Relaxed structures: P21/c La2SiO5(010) on P42/mnm SnO2(100)

2 cells of La2SiO5(010) on 8 of SnO2(100), with [100] along [010]; the film is strained by +2.5% and −3.6% in the plane and +1.6% along its normal. The learned potential PET-MAD placed the film on the substrate, for up to three pairs of terminations. DFT then relaxed up to 6 Å on each side of the interface, with the rest of the substrate held and the rest of the film rigid, and the same atoms of each slab alone.

The strained slab of P21/c La2SiO5(010) alone (40 La, 100 O and 20 Si atoms), relaxed in r2SCAN+rVV10:
160
Lattice="0 9.5039 0 -12.8193 -4.7519 0 0 0 32" pbc="T T F"
O -6.543 -2.258 6.717
O -0.135 0.117 6.717
O -12.767 -1.568 7.315
O -6.357 0.809 7.314
O -12.346 2.232 7.394
La -7.483 2.805 7.378
O -5.935 4.609 7.394
La -1.073 5.18 7.378
O -9.069 1.164 7.592
O -2.659 3.54 7.592
Si -12.627 3.77 7.816
Si -6.217 6.146 7.816
La -8.028 -0.889 7.904
La -1.62 1.487 7.904
O -10.263 -1.844 8.212
O -3.854 0.531 8.212
Si -11.808 -1.594 8.631
Si -5.399 0.782 8.63
O -11.383 4.111 8.867
O -7.513 6.234 8.851
O -4.973 6.487 8.869
O -1.103 8.61 8.852
La -10.543 1.842 9.186
La -4.133 4.218 9.187
O -12.149 -0.119 9.319
O -5.739 2.257 9.319
O -8.648 3.486 9.251
O -2.239 5.862 9.251
O -12.278 -2.806 9.624
O -5.87 -0.43 9.623
La -9.714 5.721 9.578
La -3.304 8.097 9.578
O -8.69 -1.446 10.411
O -2.28 0.931 10.411
La -6.453 6.906 11.01
La -0.043 9.282 11.01
O -9.015 1.149 11.155
O -11.906 2.292 11.207
La -7.287 3.035 11.163
O -2.605 3.526 11.156
O -5.497 4.668 11.207
La -0.878 5.411 11.163
Si -8.745 -0.391 11.62
Si -2.335 1.985 11.62
O -8.175 5.346 11.605
O -1.765 7.722 11.605
O -10.696 5.334 11.895
O -4.286 7.71 11.895
O -7.365 -0.579 12.47
O -0.956 1.797 12.47
O -9.89 -0.699 12.76
O -3.481 1.677 12.76
Si -9.301 5.087 12.761
Si -2.891 7.464 12.761
La -10.739 1.617 13.147
La -4.33 3.993 13.147
O -12.545 -0.008 13.163
O -6.136 2.368 13.163
O -9.037 3.526 13.188
O -2.627 5.902 13.188
La -11.613 -2.304 13.374
La -5.204 0.072 13.374
O -9.322 -3.389 13.994
O -2.913 -1.013 13.994
O -12.529 -4.579 14.191
O -6.119 -2.203 14.191
La -8.409 -1.116 14.814
La -1.999 1.26 14.814
O -9.341 1.181 15.023
O -12.243 2.337 14.998
La -7.534 2.805 15.04
O -2.931 3.557 15.023
O -5.834 4.713 14.998
La -1.125 5.181 15.04
O -6.685 0.488 15.426
O -0.276 2.864 15.426
Si -12.506 3.899 15.425
Si -6.096 6.275 15.425
O -10.57 -1.765 15.715
O -4.16 0.611 15.715
O -7.48 6.457 16.284
O -1.071 8.833 16.284
Si -11.954 -1.585 16.573
Si -5.544 0.791 16.573
O -11.365 4.201 16.572
O -4.955 6.576 16.572
O -12.218 -0.023 16.999
La -10.514 1.884 16.958
O -5.808 2.353 16.999
O -8.709 3.509 16.974
La -4.104 4.26 16.958
O -2.299 5.885 16.974
La -9.643 5.803 17.184
La -3.233 8.179 17.184
O -11.93 -2.612 17.806
O -5.521 -0.236 17.806
O -8.727 -1.423 18.001
O -2.317 0.953 18.001
La -6.438 6.992 18.625
La -0.028 9.368 18.625
O -9.013 1.165 18.81
O -11.915 2.32 18.835
O -2.604 3.541 18.81
O -5.505 4.696 18.835
La -7.309 3.071 18.852
La -0.899 5.447 18.852
Si -8.75 -0.397 19.236
Si -2.34 1.979 19.236
O -8.161 5.39 19.235
O -1.752 7.766 19.235
O -10.685 5.267 19.527
O -4.276 7.643 19.527
O -7.357 -0.633 20.099
O -0.948 1.743 20.099
O -9.879 -0.658 20.384
O -3.47 1.718 20.384
Si -9.306 5.084 20.375
Si -2.896 7.46 20.375
O -12.554 0.023 20.801
La -10.771 1.665 20.829
O -6.144 2.399 20.801
O -9.025 3.547 20.833
La -4.361 4.041 20.829
O -2.615 5.923 20.833
La -11.605 -2.209 20.988
La -5.196 0.167 20.988
O -9.355 -3.363 21.576
O -2.945 -0.987 21.576
O -12.188 -4.379 22.375
O -5.778 -2.003 22.375
La -8.339 -1.019 22.421
La -1.93 1.357 22.421
O -9.42 1.211 22.738
O -12.298 2.434 22.7
O -3.01 3.587 22.738
O -5.888 4.81 22.7
La -7.51 2.862 22.818
La -1.1 5.238 22.818
O -10.54 -1.543 23.139
O -6.671 0.584 23.135
O -4.131 0.833 23.139
O -0.261 2.96 23.135
Si -12.652 3.916 23.373
Si -6.242 6.292 23.373
O -7.787 6.535 23.781
O -1.378 8.911 23.781
La -10.006 5.579 24.097
La -3.597 7.955 24.097
Si -11.832 -1.455 24.179
Si -5.423 0.921 24.179
O -8.977 3.51 24.438
O -2.567 5.886 24.438
O -12.114 0.08 24.597
La -10.566 1.883 24.629
O -5.705 2.456 24.597
La -4.156 4.259 24.629
O -11.691 3.895 24.683
O -5.281 6.271 24.683
O -11.496 -2.551 25.276
O -5.086 -0.175 25.276
